Relaxed structures from a DFT study of these cases:
- a 2-atom Ni cluster on monolayer h-BN
- a single Ni adatom on monolayer h-BN
- a 3-atom Ni cluster on monolayer h-BN
- a 4-atom Ni cluster on monolayer h-BN
- a 5-atom Ni cluster on monolayer h-BN
- a 6-atom Ni cluster on monolayer h-BN

They can include metastable forms and reference structures, such as a clean host or a free molecule. Learned potentials proposed many of the starting structures, and made any amorphous part.

A slab (B25N25Ni5, net moment 4 μB), relaxed in r2SCAN+rVV10:
55
Lattice="12.4975 0 0 6.2488 10.8232 0 0 0 18.5" pbc="T T F"
B 7.501 0.001 1.949
B 9.997 0.001 1.917
N 8.748 0.721 1.928
N 11.246 0.723 1.915
B 8.748 2.163 1.949
B 11.248 2.164 1.927
N 9.998 2.882 1.938
N 12.497 2.885 1.936
B 12.501 4.325 1.948
N 13.748 5.05 1.948
B 13.753 6.493 1.948
N 14.998 7.216 1.937
B 14.998 8.659 1.927
N 13.751 9.382 1.938
N 16.245 9.381 1.916
B 5.006 0.003 2.033
B 12.492 0.003 1.956
N 1.245 0.728 1.982
N 6.251 0.723 1.98
B 3.75 2.17 2.013
B 6.249 2.164 1.989
B 13.746 2.169 1.966
N 2.499 2.887 1.986
N 4.999 2.886 2.005
N 7.498 2.883 1.98
B 2.499 4.329 1.971
B 4.995 4.326 2.013
B 7.499 4.322 2.033
B 9.998 4.321 1.983
N 11.251 5.042 1.964
N 3.748 5.05 1.985
B 11.269 6.482 1.985
B 16.242 6.494 1.965
N 4.991 7.217 1.981
N 10.018 7.204 2.029
N 12.507 7.217 1.964
B 12.505 8.663 1.984
B 17.491 8.662 1.956
N 6.238 9.387 1.975
B 2.496 0.027 2.072
N 3.753 0.728 2.052
N 6.245 5.045 2.052
N 8.749 5.035 2.055
B 6.223 6.484 2.071
N 11.262 9.388 2.055
B 8.757 6.473 2.214
N 7.479 7.207 2.163
B 7.47 8.675 2.188
B 10.021 8.661 2.214
N 8.746 9.401 2.164
Ni 9.965 7.234 4.06
Ni 7.624 7.29 4.195
Ni 8.746 9.233 4.196
Ni 6.922 8.991 5.576
Ni 8.906 7.845 5.996

A slab (B25N25Ni5, net moment 2 μB), relaxed in PBEsol:
55
Lattice="12.5185 0 0 6.2592 10.8413 0 0 0 18.5311" pbc="T T F"
N 6.275 0.714 1.939
N 8.765 0.723 1.932
B 8.769 2.169 1.921
N 7.526 2.895 1.943
N 10.013 2.894 1.902
B 10.014 4.338 1.887
B 12.505 4.344 1.934
N 8.766 5.062 1.908
N 11.26 5.063 1.872
B 8.764 6.504 1.936
B 11.264 6.505 1.887
N 10.014 7.224 1.908
N 12.515 7.228 1.901
B 12.521 8.668 1.92
N 11.271 9.381 1.943
N 13.771 9.394 1.931
B 13.778 10.837 1.929
B 10.009 0 1.983
N 3.77 0.697 2.032
N 11.255 0.725 2.012
B 6.29 2.158 1.996
B 11.258 2.173 1.96
N 2.49 2.899 2.013
N 5.037 2.891 2.031
N 12.498 2.901 1.978
B 7.521 4.341 1.966
N 13.752 5.072 1.977
B 6.267 6.508 2.046
B 13.761 6.51 1.959
N 7.514 7.226 1.995
N 15.015 7.236 2.01
B 7.512 8.665 2.046
B 10.016 8.663 1.967
B 15.019 8.678 1.983
N 16.273 9.396 2.015
B 11.291 10.82 1.996
N 1.232 0.71 2.121
B 13.743 2.184 2.135
B 14.995 4.352 2.133
N 3.756 5.083 2.12
N 6.278 5.069 2.053
B 16.271 6.538 2.09
N 5.013 7.233 2.078
B 17.523 8.675 2.059
N 6.256 9.388 2.079
N 8.764 9.375 2.054
B 18.747 10.827 2.091
B 3.762 2.164 2.228
B 5.034 4.346 2.184
B 8.768 10.814 2.184
Ni 1.399 0.893 4.032
Ni 3.699 0.881 3.988
Ni 2.468 2.917 4.024
Ni 4.846 2.862 3.988
Ni 3.69 4.851 4.029

A slab (B25N25Ni5, net moment 4 μB), relaxed in rev-vdW-DF2:
55
Lattice="12.5465 0 0 6.2732 10.8656 0 0 0 18.5725" pbc="T T F"
N 8.784 0.724 1.935
B 8.787 2.173 1.94
N 10.036 2.9 1.928
B 10.036 4.348 1.925
N 8.784 5.072 1.935
N 11.287 5.073 1.918
B 11.29 6.52 1.927
N 10.037 7.242 1.937
N 12.544 7.244 1.93
B 12.549 8.688 1.943
N 13.801 9.416 1.936
B 13.807 10.862 1.938
B 10.033 0 1.958
N 6.283 0.718 1.959
N 11.284 0.725 1.98
B 6.297 2.163 2.017
B 11.285 2.176 1.965
N 7.537 2.9 1.968
N 12.532 2.904 1.998
B 7.534 4.35 1.979
B 12.537 4.352 1.968
N 6.285 5.079 2.032
N 13.788 5.08 2.002
B 6.278 6.523 2.006
B 8.784 6.519 1.95
B 13.795 6.523 1.968
B 16.31 6.544 2.035
N 5.022 7.249 2.013
N 7.529 7.243 1.972
N 15.051 7.25 1.983
B 7.528 8.686 2.007
B 10.037 8.685 1.983
B 15.054 8.696 1.96
B 17.563 8.694 1.996
N 6.271 9.411 2.013
N 8.782 9.403 2.035
N 11.294 9.409 1.973
N 16.309 9.417 1.969
B 11.312 10.85 2.021
B 18.798 10.854 2.033
N 1.238 0.713 2.107
N 3.777 0.703 2.125
B 13.778 2.182 2.14
N 2.498 2.903 2.093
N 5.043 2.896 2.109
B 15.037 4.362 2.147
N 3.766 5.091 2.109
B 5.039 4.359 2.17
B 8.782 10.841 2.176
B 3.77 2.171 2.278
Ni 1.356 0.845 4.178
Ni 3.67 0.838 4.217
Ni 2.545 2.854 4.196
Ni 4.869 2.9 4.176
Ni 3.687 4.893 4.167

A slab (B25N25Ni5, net moment 4 μB), relaxed in PBEsol:
55
Lattice="12.5185 0 0 6.2592 10.8413 0 0 0 18.5311" pbc="T T F"
B 7.513 0.001 1.936
B 10.013 0.001 1.912
N 8.763 0.723 1.914
N 11.264 0.724 1.917
B 8.763 2.166 1.936
B 11.267 2.167 1.924
N 10.015 2.886 1.929
N 12.518 2.89 1.939
N 15.023 7.228 1.939
B 15.023 8.674 1.924
N 13.774 9.398 1.929
N 16.271 9.397 1.917
B 5.015 0.004 2.029
B 12.512 0.004 1.977
N 1.246 0.73 2.006
N 6.262 0.725 1.968
B 3.756 2.173 2.012
B 6.259 2.168 1.977
B 13.769 2.172 1.975
N 2.504 2.892 1.989
N 5.007 2.891 1.997
N 7.51 2.888 1.968
B 2.503 4.337 1.973
B 5.003 4.333 2.012
B 7.511 4.328 2.029
B 10.015 4.327 1.98
B 12.522 4.332 1.951
N 11.27 5.049 1.969
N 3.755 5.059 1.989
N 13.772 5.059 1.952
B 11.288 6.492 1.996
B 13.776 6.504 1.951
B 16.27 6.504 1.974
N 4.998 7.229 2.006
N 10.032 7.218 2.011
N 12.529 7.23 1.969
B 12.527 8.677 1.98
B 17.519 8.677 1.977
N 6.244 9.405 2.015
B 2.501 0.029 2.094
N 3.76 0.73 2.054
N 8.763 5.041 2.054
N 6.255 5.052 2.054
B 6.233 6.493 2.094
N 11.283 9.405 2.054
B 8.774 6.481 2.214
N 7.493 7.217 2.176
B 7.481 8.691 2.242
B 10.04 8.675 2.214
N 8.763 9.417 2.177
Ni 9.978 7.248 3.995
Ni 7.633 7.314 4.166
Ni 8.748 9.247 4.166
Ni 6.981 8.979 5.612
Ni 8.914 7.862 5.948

A slab (B25N25Ni5, net moment 4 μB), relaxed in rev-vdW-DF2:
55
Lattice="12.5465 0 0 6.2732 10.8656 0 0 0 18.5725" pbc="T T F"
B 10.036 0 1.925
N 8.782 0.725 1.934
N 11.289 0.725 1.925
B 11.292 2.172 1.935
N 10.038 2.894 1.944
N 12.546 2.897 1.946
N 15.057 7.244 1.946
B 15.056 8.693 1.935
N 13.804 9.419 1.944
N 16.308 9.418 1.925
B 5.026 0.004 2.034
B 7.53 0.001 1.954
B 12.541 0.003 1.969
N 1.249 0.731 1.998
N 6.276 0.727 1.984
B 3.764 2.178 2.018
B 6.273 2.173 1.992
B 8.783 2.171 1.954
B 13.8 2.177 1.977
N 2.509 2.899 1.995
N 5.018 2.897 2.008
N 7.527 2.894 1.984
B 2.509 4.347 1.981
B 5.014 4.343 2.018
B 7.528 4.339 2.034
B 10.038 4.338 1.986
B 12.55 4.342 1.957
N 3.763 5.07 1.994
N 11.295 5.061 1.97
N 13.802 5.071 1.958
B 11.312 6.507 2
B 13.806 6.519 1.957
B 16.307 6.519 1.977
N 5.011 7.245 1.997
N 10.054 7.234 2.039
N 12.556 7.246 1.971
B 12.554 8.696 1.986
B 17.559 8.695 1.969
N 6.262 9.423 1.994
B 2.506 0.028 2.088
N 3.769 0.731 2.055
N 6.269 5.063 2.055
N 8.783 5.056 2.055
B 6.248 6.508 2.087
N 11.305 9.424 2.055
B 8.791 6.498 2.207
N 7.51 7.234 2.18
B 7.5 8.709 2.209
B 10.06 8.696 2.207
N 8.782 9.438 2.18
Ni 9.999 7.265 4.066
Ni 7.63 7.33 4.218
Ni 8.758 9.286 4.218
Ni 6.942 9.03 5.653
Ni 8.91 7.894 6.028

A slab (B25N25Ni6, net moment 6 μB), relaxed in r2SCAN+rVV10:
56
Lattice="12.4975 0 0 6.2488 10.8232 0 0 0 18.5" pbc="T T F"
B 5 0.001 1.947
B 7.498 0.001 1.946
N 6.249 0.722 1.94
B 6.249 2.164 1.948
N 11.247 9.382 1.95
N 13.748 9.382 1.949
N 1.252 0.714 1.995
N 3.75 0.721 1.954
N 8.747 0.721 1.953
N 11.246 0.714 1.996
B 3.753 2.162 1.967
B 8.744 2.162 1.968
N 2.505 2.884 2.003
N 5 2.886 1.954
N 7.497 2.886 1.955
N 9.993 2.884 2.004
B 5.003 4.327 1.968
B 7.494 4.327 1.968
N 3.755 5.052 1.997
N 6.249 5.051 1.956
N 8.743 5.052 1.996
B 3.753 6.497 1.988
B 6.249 6.494 1.962
B 8.745 6.497 1.987
N 5 7.216 1.962
N 7.498 7.216 1.961
N 9.993 7.221 1.988
N 12.498 7.222 1.997
N 15.002 7.221 1.989
B 4.999 8.659 1.96
B 7.499 8.659 1.96
B 9.997 8.663 1.962
B 12.497 8.664 1.962
B 14.998 8.663 1.962
N 6.249 9.378 1.962
N 8.748 9.38 1.951
N 16.247 9.38 1.951
B 6.249 10.818 1.99
B 8.751 10.82 1.966
B 16.244 10.82 1.966
B 1.266 2.148 2.078
B 11.231 2.148 2.079
B 2.52 4.322 2.063
B 9.978 4.322 2.063
B 11.243 6.516 2.068
B 13.752 6.517 2.069
N 12.498 2.863 2.166
N 11.229 5.063 2.166
N 13.766 5.063 2.167
B 12.498 4.327 2.34
Ni 12.496 2.965 4.209
Ni 11.333 5.038 4.23
Ni 13.659 5.037 4.231
Ni 11.34 3.617 6.073
Ni 13.65 3.617 6.074
Ni 12.495 5.649 6.097

A slab (B25N25Ni6, net moment 4 μB), relaxed in r2SCAN+rVV10:
56
Lattice="12.4975 0 0 6.2488 10.8232 0 0 0 18.5" pbc="T T F"
B 0.004 0.002 1.918
B 2.499 0.001 1.923
N 1.251 0.722 1.905
N 11.253 0.727 1.928
B 1.25 2.163 1.923
B 11.249 2.168 1.915
N 9.998 2.886 1.919
N 12.498 2.883 1.911
B 7.499 4.33 1.94
B 9.996 4.327 1.921
N 11.246 5.043 1.936
N 8.748 5.051 1.918
B 8.745 6.493 1.922
N 7.498 7.215 1.92
N 9.99 7.218 1.938
B 7.502 8.658 1.916
N 6.256 9.382 1.929
N 8.747 9.382 1.913
B 4.991 0.003 2.016
B 10.004 0.019 2.014
N 3.747 0.724 1.951
N 6.243 0.728 2.039
N 8.747 0.73 2.003
B 3.748 2.164 1.957
B 6.247 2.169 1.984
B 8.748 2.17 1.954
N 2.5 2.883 1.951
N 4.998 2.886 1.968
N 7.498 2.888 1.957
B 2.498 4.321 2.015
B 5.002 4.326 1.984
B 12.498 4.322 1.959
N 3.752 5.043 2.039
N 6.25 5.049 1.958
N 13.747 5.033 2.042
B 6.253 6.491 1.955
B 11.231 6.484 1.969
N 5.006 7.211 2.004
N 12.487 7.209 2.011
B 5.019 8.654 2.015
B 9.993 8.663 1.96
N 11.233 9.389 2.043
B 7.495 0.024 2.107
B 3.769 6.479 2.107
N 16.266 9.391 2.065
B 13.737 6.468 2.225
B 12.47 8.663 2.227
N 15.012 7.192 2.269
N 13.734 9.405 2.269
B 15.018 8.671 2.389
Ni 12.498 7.218 3.994
Ni 16.146 9.319 4.074
Ni 14.871 7.287 4.349
Ni 13.745 9.242 4.352
Ni 13.267 7.665 6.023
Ni 15.305 8.84 6.064

A slab (B25N25Ni6, net moment 6 μB), relaxed in r2SCAN+rVV10:
56
Lattice="12.4975 0 0 6.2488 10.8232 0 0 0 18.5" pbc="T T F"
N 10.001 2.879 1.929
N 6.239 5.053 1.924
N 8.749 5.054 1.904
N 10.002 7.222 1.907
B 2.5 0.004 2.01
B 12.497 0.004 2.02
N 1.25 0.722 2.015
N 3.749 0.722 2.004
N 6.247 0.716 2.011
N 8.749 0.716 2.009
N 11.248 0.72 2
B 1.252 2.164 2.011
B 3.747 2.164 2.001
B 6.234 2.154 2.013
B 8.762 2.155 2.003
B 11.247 2.162 1.978
N 2.499 2.886 2.002
N 4.996 2.886 1.985
N 7.496 2.878 2.032
N 12.499 2.884 2
B 2.502 4.328 1.999
B 4.995 4.331 1.963
B 7.498 4.345 2.03
B 9.986 4.321 2.015
B 12.514 4.322 2.011
N 3.748 5.052 1.981
N 11.255 5.052 2.035
N 13.751 5.052 2.002
B 6.231 6.483 2.016
B 8.765 6.485 1.993
B 11.249 6.511 1.988
B 13.749 6.496 2.005
B 16.243 6.493 2.001
N 4.995 7.217 2.009
N 12.501 7.219 1.991
N 14.996 7.216 2.007
B 7.499 8.678 2.042
B 10 8.66 1.966
B 12.499 8.662 1.996
B 14.997 8.658 2.016
B 17.494 8.659 2.026
N 6.247 9.383 2.032
N 8.75 9.384 1.999
N 11.248 9.38 1.984
N 13.748 9.38 2.009
N 16.247 9.379 2.019
B 11.245 10.82 2.004
B 13.748 10.82 2.014
B 16.249 10.821 2.012
N 7.497 7.218 2.078
Ni 7.504 3.213 4.08
Ni 10.949 5.022 4.105
Ni 7.617 7.178 4.146
Ni 9.334 3.906 5.224
Ni 7.361 5.115 5.18
Ni 9.436 6.209 5.196

A slab (B25N25Ni6, net moment 6 μB), relaxed in r2SCAN+rVV10:
56
Lattice="12.4975 0 0 6.2488 10.8232 0 0 0 18.5" pbc="T T F"
B 3.749 2.165 1.948
N 2.502 2.887 1.944
N 4.997 2.887 1.941
B 2.501 4.33 1.943
B 4.998 4.33 1.938
N 3.749 5.051 1.932
N 6.247 5.052 1.942
B 3.749 6.492 1.944
N 4.999 7.212 1.946
B 2.504 -0.001 1.981
B 4.994 -0.001 1.983
N 1.258 0.723 1.994
N 3.75 0.722 1.962
N 6.242 0.723 1.993
B 1.256 2.167 1.983
B 6.242 2.168 1.978
N 7.488 2.892 1.994
N 12.51 2.893 2.005
B 7.492 4.334 1.978
B 12.504 4.332 1.992
B 9.996 4.355 2.045
N 8.744 5.056 1.991
N 11.251 5.056 2.011
N 13.749 5.053 1.953
B 6.248 6.494 1.95
B 8.746 6.498 1.982
B 11.249 6.498 1.995
B 13.748 6.494 1.963
N 7.498 7.215 1.964
N 9.998 7.216 1.991
N 12.498 7.215 1.98
N 14.996 7.213 1.955
B 5 8.651 1.985
B 7.501 8.655 1.982
B 9.997 8.659 1.989
B 12.494 8.655 1.996
B 14.997 8.651 1.994
N 6.252 9.373 1.995
N 8.749 9.38 1.985
N 11.247 9.38 1.992
N 13.745 9.375 2.013
N 16.247 9.366 2.007
B 6.272 10.81 2.047
B 13.724 10.812 2.047
N 8.733 0.715 2.122
N 11.263 0.713 2.108
N 9.996 2.903 2.12
B 8.724 2.178 2.158
B 11.272 2.177 2.179
B 16.248 10.796 2.18
Ni 11.214 0.744 4.137
Ni 8.854 0.76 4.179
Ni 10.022 2.783 4.175
Ni 10.1 0.057 6.029
Ni 11.258 2.059 6.024
Ni 8.93 2.07 6.067

A slab (B25N25Ni6, net moment 2 μB), relaxed in PBEsol:
56
Lattice="12.5185 0 0 6.2592 10.8413 0 0 0 18.5311" pbc="T T F"
N 8.762 5.061 1.452
N 10.025 2.867 1.773
B 9.983 4.325 1.801
B 7.518 4.369 1.813
N 6.235 5.063 1.81
B 8.787 6.486 1.793
N 10.03 7.248 1.791
B 11.269 2.159 1.929
B 10.021 8.68 1.941
B 2.505 0 2.05
N 8.768 0.716 2.041
N 11.271 0.714 2.011
B 1.251 2.167 2.048
B 8.785 2.156 1.969
N 5.008 2.893 2.027
N 7.526 2.908 2.034
N 12.517 2.889 2.01
B 4.999 4.339 1.956
N 3.747 5.059 2.032
N 11.244 5.062 2.032
B 6.24 6.494 1.98
B 11.264 6.527 1.975
N 7.52 7.208 2.031
N 8.765 9.396 2.016
N 11.271 9.404 2.022
B 16.278 10.835 2.043
B 5.011 0.006 2.067
B 7.515 0.002 2.085
N 1.253 0.721 2.055
N 3.757 0.725 2.062
N 6.264 0.732 2.099
B 3.755 2.17 2.057
B 6.256 2.174 2.081
N 2.502 2.891 2.063
B 12.514 4.329 2.076
B 15.015 4.336 2.071
N 13.76 5.058 2.101
B 13.766 6.506 2.091
B 16.267 6.504 2.058
N 5.001 7.227 2.053
N 12.52 7.234 2.05
N 15.017 7.227 2.093
B 5.008 8.669 2.086
B 7.518 8.675 2.074
B 12.521 8.679 2.053
B 15.022 8.673 2.092
N 6.264 9.388 2.095
N 13.772 9.399 2.088
N 16.276 9.392 2.086
B 6.263 10.836 2.059
Ni 8.183 3.779 3.777
Ni 10.186 5.133 3.793
Ni 7.981 6.187 3.765
Ni 9.537 3.947 5.64
Ni 7.457 4.897 5.613
Ni 9.292 6.216 5.615

A slab (B25N25Ni6, net moment 6 μB), relaxed in rev-vdW-DF2:
56
Lattice="12.5465 0 0 6.2732 10.8656 0 0 0 18.5725" pbc="T T F"
N 8.782 5.069 1.544
N 10.044 2.879 1.818
B 10.015 4.335 1.827
B 7.53 4.37 1.826
N 6.254 5.072 1.813
B 8.803 6.505 1.811
N 10.048 7.26 1.804
B 10.043 8.699 1.948
N 8.787 0.721 2.035
N 11.296 0.718 2.021
B 8.8 2.163 1.972
B 11.294 2.166 1.958
N 5.018 2.9 2.036
N 12.545 2.896 2.034
B 5.01 4.348 1.96
N 3.756 5.071 2.027
B 6.256 6.509 1.958
B 11.29 6.54 1.965
B 16.304 6.519 2.042
N 5.015 7.241 2.023
N 7.538 7.223 2.036
N 12.546 7.248 2.031
B 12.548 8.698 2.042
N 8.784 9.416 2.02
N 11.295 9.423 2.021
B 16.315 10.861 2.041
B 2.511 0.001 2.061
B 5.02 0.005 2.071
B 7.53 0.002 2.079
N 1.256 0.722 2.069
N 3.765 0.727 2.074
N 6.277 0.733 2.098
B 1.255 2.172 2.068
B 3.762 2.175 2.07
B 6.268 2.178 2.085
N 2.507 2.899 2.078
N 7.541 2.915 2.057
B 12.544 4.34 2.083
B 15.05 4.347 2.076
N 11.27 5.074 2.05
N 13.79 5.07 2.098
B 13.797 6.521 2.078
N 15.051 7.244 2.077
B 5.021 8.689 2.067
B 7.535 8.693 2.066
B 15.057 8.693 2.078
N 6.28 9.409 2.08
N 13.803 9.42 2.077
N 16.314 9.413 2.072
B 6.277 10.861 2.064
Ni 10.241 5.071 3.949
Ni 8.054 3.797 3.979
Ni 8.045 6.315 3.958
Ni 9.497 3.937 5.765
Ni 7.448 5.046 5.77
Ni 9.431 6.257 5.751

A slab (B25N25Ni6, net moment 6 μB), relaxed in PBEsol:
56
Lattice="12.5185 0 0 6.2592 10.8413 0 0 0 18.5311" pbc="T T F"
B 3.756 2.168 1.95
N 2.507 2.892 1.941
N 5.004 2.892 1.944
B 2.505 4.337 1.932
B 5.006 4.337 1.934
N 3.756 5.059 1.92
N 6.256 5.061 1.944
N 13.773 5.061 1.942
B 3.756 6.503 1.933
B 6.259 6.505 1.95
N 5.008 7.224 1.942
N 15.022 7.224 1.943
N 1.261 0.724 2.008
N 3.756 0.723 1.971
N 6.25 0.724 2.014
B 1.26 2.172 1.989
B 6.251 2.171 1.994
N 7.497 2.899 2.025
N 12.533 2.899 2.021
B 7.504 4.342 1.993
B 12.525 4.341 1.991
N 8.757 5.067 2.012
N 11.273 5.067 2.011
B 8.762 6.51 1.991
B 11.268 6.51 1.991
B 13.771 6.505 1.95
N 7.511 7.227 1.97
N 10.015 7.229 1.993
N 12.519 7.227 1.971
B 5.008 8.665 1.991
B 7.514 8.669 1.989
B 10.015 8.673 1.991
B 12.515 8.669 1.992
B 15.021 8.665 1.993
N 6.263 9.387 2.009
N 8.764 9.395 1.991
N 11.265 9.395 1.994
N 13.767 9.387 2.014
N 16.274 9.379 2.023
B 8.768 10.84 1.989
B 11.262 10.84 1.992
N 8.747 0.713 2.103
N 11.283 0.714 2.094
N 10.015 2.91 2.101
B 10.015 4.364 2.059
B 6.283 10.828 2.057
B 13.747 10.827 2.062
B 8.739 2.182 2.187
B 11.29 2.182 2.186
B 16.274 10.814 2.187
Ni 8.837 0.759 4.102
Ni 11.211 0.757 4.092
Ni 10.023 2.813 4.1
Ni 10.036 0.119 5.944
Ni 11.178 2.097 5.942
Ni 8.891 2.1 5.951

A slab (B25N25Ni6, net moment 6 μB), relaxed in rev-vdW-DF2:
56
Lattice="12.5465 0 0 6.2732 10.8656 0 0 0 18.5725" pbc="T T F"
B 5.017 4.347 1.949
N 3.764 5.071 1.943
N 1.263 0.725 2.008
N 3.764 0.725 1.975
N 6.265 0.726 2.004
B 1.262 2.176 1.996
B 3.764 2.173 1.962
B 6.266 2.176 1.989
N 2.512 2.899 1.958
N 5.016 2.899 1.953
N 7.516 2.904 2.012
N 12.558 2.904 2.022
B 2.511 4.347 1.953
B 7.522 4.351 1.989
B 12.552 4.351 1.997
N 6.271 5.072 1.953
N 8.778 5.077 2.004
N 11.297 5.077 2.009
N 13.803 5.072 1.96
B 3.764 6.518 1.953
B 6.273 6.519 1.961
B 8.781 6.524 1.991
B 11.293 6.524 1.994
B 13.801 6.519 1.965
N 5.019 7.241 1.957
N 7.527 7.244 1.975
N 10.037 7.245 1.995
N 12.547 7.243 1.979
N 15.056 7.241 1.959
B 5.02 8.685 1.996
B 7.531 8.689 1.992
B 10.037 8.692 1.995
B 12.543 8.689 1.994
B 15.055 8.685 1.997
N 6.276 9.409 2.008
N 8.784 9.416 1.994
N 11.291 9.416 1.995
N 13.798 9.409 2.009
N 16.311 9.404 2.022
B 8.787 10.864 1.992
B 11.287 10.864 1.991
N 8.768 0.716 2.113
N 11.307 0.716 2.122
N 10.037 2.914 2.114
B 10.037 4.372 2.054
B 6.296 10.853 2.057
B 13.779 10.853 2.054
B 8.76 2.186 2.17
B 11.314 2.186 2.178
B 16.311 10.84 2.177
Ni 8.826 0.759 4.161
Ni 11.223 0.763 4.174
Ni 10.027 2.839 4.162
Ni 10.012 0.119 6.026
Ni 8.85 2.131 6.011
Ni 11.174 2.132 6.027
